Relaxed surfaces of Hg2CdZnS4 (I-4)

Miller indices refer to the conventional cell with roughly a = 5.7 Å, c = 11.4 Å. A slab's termination, or an adsorbate's site, needn't be the most stable one. Unless it was free, the lattice is the bulk crystal's, which may come from another functional.

A (110) slab (3 Cd, 6 Hg, 12 S and 3 Zn atoms), relaxed in r2SCAN+rVV10 with the first 8 atoms held:
24
Lattice="6.9859 0 0 -2.3204 6.5892 0 0 0 24.6074" pbc="T T F"
Hg 0 0 11.237
S 2.343 0.967 11.248
Zn 2.333 3.295 11.237
S 4.532 4.058 11.227
S 1.234 4.085 13.131
Cd 3.493 0 13.256
Hg -1.16 3.295 13.256
S 5.875 0.774 13.381
S 2.179 0.72 6.942
S 4.768 4.273 6.994
Hg 2.724 3.043 7.538
Zn -2.097 6.424 7.661
S 5.798 0.822 9.103
Cd 5.803 3.354 9.116
Hg 1.027 6.577 9.059
S 1.22 4.064 9.354
S 2.163 0.796 15.257
S 4.624 4.284 15.289
Zn 6.943 0.031 15.361
Hg 2.209 3.37 15.424
Cd -0.889 3.125 16.893
Hg 1.455 6.392 16.861
S 6.004 0.716 17.351
S 1.26 4.052 17.653

A (102) slab (6 Cd, 12 Hg, 24 S and 6 Zn atoms), relaxed in r2SCAN+rVV10 with the first 16 atoms held:
48
Lattice="5.7089 0 0 0 16.1367 0 0 0 24.6916" pbc="T T F"
S 4.363 4.043 11.224
Hg 2.854 2.009 11.343
Cd 2.854 6.043 11.343
S 4.186 8.168 11.336
Zn 2.854 10.077 11.343
Hg 2.854 14.112 11.343
S 4.201 11.976 11.359
S 4.377 16.122 11.45
S 1.508 10.092 13.241
S 1.346 1.888 13.376
Hg 0 4.024 13.36
Hg 0 8.058 13.36
Cd 0 12.092 13.36
S 1.332 14.217 13.353
Zn 0 16.126 13.36
S 1.523 6.034 13.467
S 4.31 8.087 6.948
S 4.267 12.251 7.031
S 4.261 15.967 7.117
S 4.523 4.033 7.235
Hg 3.259 1.983 7.732
Cd 3.161 10.146 7.662
Zn 3.188 14.098 7.746
Hg 3.166 6.033 7.759
Hg 5.552 8.094 9.13
Zn 5.667 4.028 9.241
Hg 5.587 12.069 9.166
S 1.468 14.108 9.206
Cd 5.653 16.127 9.218
S 1.298 2.122 9.307
S 1.271 5.957 9.363
S 1.467 10.067 9.461
S 4.328 16.126 15.247
S 4.12 4.133 15.371
S 4.142 7.957 15.382
Cd 2.788 1.983 15.501
Zn 2.794 6.056 15.464
S 4.34 12.059 15.476
Hg 2.772 14.105 15.521
Hg 2.692 10.071 15.551
Hg 0.353 4.036 16.934
Cd 0.306 8.068 16.993
Zn 0.318 12.076 16.97
Hg 0.4 16.05 17.022
S 1.655 6.075 17.466
S 1.515 1.995 17.687
S 1.349 10.197 17.666
S 1.433 13.908 17.66

A (001) slab (3 Cd, 6 Hg, 12 S and 3 Zn atoms), relaxed in r2SCAN+rVV10 with the first 14 atoms held:
24
Lattice="5.7089 0 0 0 5.7089 0 0 0 31.4842" pbc="T T F"
S 4.186 1.508 11.394
S 1.523 4.201 11.394
Cd 2.854 0 12.891
Hg 0 2.854 12.891
S 1.346 1.332 14.388
S 4.363 4.377 14.388
Zn 0 0 15.742
Hg 2.854 2.854 15.742
S 4.377 1.346 17.096
S 1.332 4.363 17.096
Hg 2.854 0 18.593
Cd 0 2.854 18.593
S 1.508 1.523 20.09
S 4.201 4.186 20.09
Cd 0 2.854 8.327
S 1.749 1.335 8.578
S 3.96 4.374 8.578
Hg 0 0 9.965
Zn 2.854 2.854 10.012
Hg 0 0 21.506
Zn 2.854 2.854 21.479
S 3.967 1.336 22.923
S 1.742 4.373 22.923
Hg 0 2.854 23.179

A (101) slab (6 Cd, 12 Hg, 24 S and 6 Zn atoms), relaxed in r2SCAN+rVV10 with the first 22 atoms held:
48
Lattice="6.9859 0 0 -2.3204 10.4212 0 0 0 29.6946" pbc="T T F"
Hg 4.653 1.044 11.552
Hg 0 6.255 11.552
S 2.31 0.425 12.295
S 4.643 5.635 12.295
Hg 1.16 2.608 12.829
Hg 3.493 7.819 12.829
S 5.752 2.205 13.52
S 1.099 7.415 13.52
Zn 4.653 4.172 14.105
Zn 0 9.382 14.105
S 2.454 3.697 14.703
S 4.787 8.908 14.703
Cd 5.813 0.525 15.381
Cd 1.16 5.736 15.381
S 5.764 5.15 15.902
S 1.111 10.36 15.902
Hg 2.32 2.089 16.657
Hg 4.653 7.299 16.657
S -0.023 1.469 17.4
S 2.31 6.68 17.4
Hg 5.813 3.652 17.934
Hg 1.16 8.863 17.934
S 2.689 9.734 6.956
Hg 3.271 0.627 7.744
S 3.324 6.167 8.118
S 0.982 1.115 8.21
Hg -1.561 7.03 8.555
Zn 2.497 8.317 8.657
Zn 0.042 2.736 9.426
S 4.792 2.557 9.491
S 0.293 7.974 9.619
Cd 3.605 4.646 10.166
Cd -1.238 10.031 10.228
S 3.409 9.228 10.721
S 1.182 4.145 10.77
S -1.263 8.456 18.648
S 3.393 3.181 18.726
Zn 2.393 5.283 19.236
Zn 4.583 10.397 19.234
S 0.027 5.12 19.744
S 2.503 9.739 19.936
Cd 3.189 1.082 20.166
Hg 0.391 3.03 20.73
Cd -1.487 7.203 20.898
S 0.959 0.832 21.229
S 3.442 5.816 21.209
Hg 1.717 7.28 21.907
S -0.196 8.355 22.62

A (110) slab (5 Cd, 10 Hg, 20 S and 5 Zn atoms), relaxed in r2SCAN+rVV10 with the first 16 atoms held:
40
Lattice="6.9859 0 0 -2.3204 6.5892 0 0 0 32.681" pbc="T T F"
S 1.234 4.085 13.131
Cd 3.493 0 13.256
Hg -1.16 3.295 13.256
S 5.875 0.774 13.381
Zn 0 0 15.274
S 2.199 0.763 15.264
Hg 2.333 3.295 15.274
S 4.676 4.262 15.285
S 5.887 0.791 17.168
Hg 3.493 0 17.293
Cd -1.16 3.295 17.293
S 1.222 4.068 17.417
Hg 0 0 19.311
S 2.343 0.967 19.322
Zn 2.333 3.295 19.311
S 4.532 4.058 19.3
S 2.203 0.719 6.901
S 4.779 4.251 6.956
Hg 2.724 3.046 7.545
Zn -2.055 6.397 7.64
Hg 1.094 6.552 8.971
S 5.85 0.785 9.101
Cd -1.159 3.312 9.057
S 1.228 4.051 9.354
S 2.396 0.957 11.179
S 4.548 4.024 11.162
Zn 2.338 3.285 11.255
Hg -2.263 6.564 11.269
S 1.275 4.058 21.243
Hg -1.148 3.266 21.318
Cd 1.193 6.582 21.32
S 5.92 0.731 21.536
S 2.21 0.765 23.356
S 4.675 4.241 23.391
Hg 2.262 3.337 23.538
Zn -2.305 6.572 23.505
Cd -0.836 3.083 24.994
Hg 1.504 6.374 24.96
S 6.054 0.679 25.486
S 1.303 4.03 25.756

A (102) slab (9 Cd, 18 Hg, 36 S and 9 Zn atoms), relaxed in r2SCAN+rVV10 with the first 24 atoms held:
72
Lattice="5.7089 0 0 0 16.1367 0 0 0 30.7428" pbc="T T F"
S 1.508 10.092 13.241
S 1.346 1.888 13.376
Hg 0 4.024 13.36
Hg 0 8.058 13.36
Cd 0 12.092 13.36
S 1.332 14.217 13.353
Zn 0 16.126 13.36
S 1.523 6.034 13.467
S 4.363 0.004 15.258
Cd 2.854 2.004 15.377
S 4.186 4.129 15.37
Zn 2.854 6.038 15.377
S 4.201 7.937 15.394
Hg 2.854 10.072 15.377
Hg 2.854 14.106 15.377
S 4.377 12.083 15.484
S 1.508 6.052 17.275
Hg 0 4.018 17.394
Cd 0 8.052 17.394
S 1.332 10.177 17.387
Zn 0 12.087 17.394
S 1.346 13.985 17.411
Hg 0 16.121 17.394
S 1.523 1.995 17.502
S 4.337 8.089 6.911
S 4.3 12.255 7.01
S 4.304 15.969 7.08
S 4.572 4.034 7.184
Hg 3.309 1.989 7.712
Hg 3.213 6.024 7.739
Cd 3.21 10.146 7.664
Zn 3.236 14.106 7.741
Hg 5.61 8.098 9.068
Hg 5.659 12.09 9.117
Cd 0.023 16.13 9.148
Zn 0.015 4.032 9.186
S 1.537 14.114 9.222
S 1.356 2.131 9.289
S 1.317 5.963 9.337
S 1.499 10.07 9.446
S 4.405 4.062 11.15
Cd 2.869 6.062 11.348
S 4.219 8.187 11.275
S 4.237 11.945 11.306
Hg 2.887 2.012 11.36
Zn 2.857 10.069 11.357
Hg 2.924 14.11 11.394
S 4.457 16.129 11.389
Zn 2.85 1.987 19.407
Hg 2.902 6.018 19.387
Hg 2.92 10.121 19.362
S 4.466 12.126 19.369
Cd 2.888 14.089 19.383
S 4.209 0.098 19.457
S 4.235 3.863 19.494
S 4.419 8.049 19.58
S 1.501 1.991 21.32
S 1.32 6.135 21.427
S 1.36 9.953 21.428
S 1.537 14.074 21.528
Cd 5.694 3.995 21.608
Zn 0.007 8.06 21.555
Hg 5.665 16.107 21.619
Hg 5.672 12.057 21.728
Hg 3.249 6.051 22.998
Cd 3.224 10.055 23.046
Zn 3.217 14.09 23.03
Hg 3.288 1.931 23.084
S 4.574 8.074 23.555
S 4.315 15.921 23.743
S 4.401 4.006 23.777
S 4.217 12.203 23.752
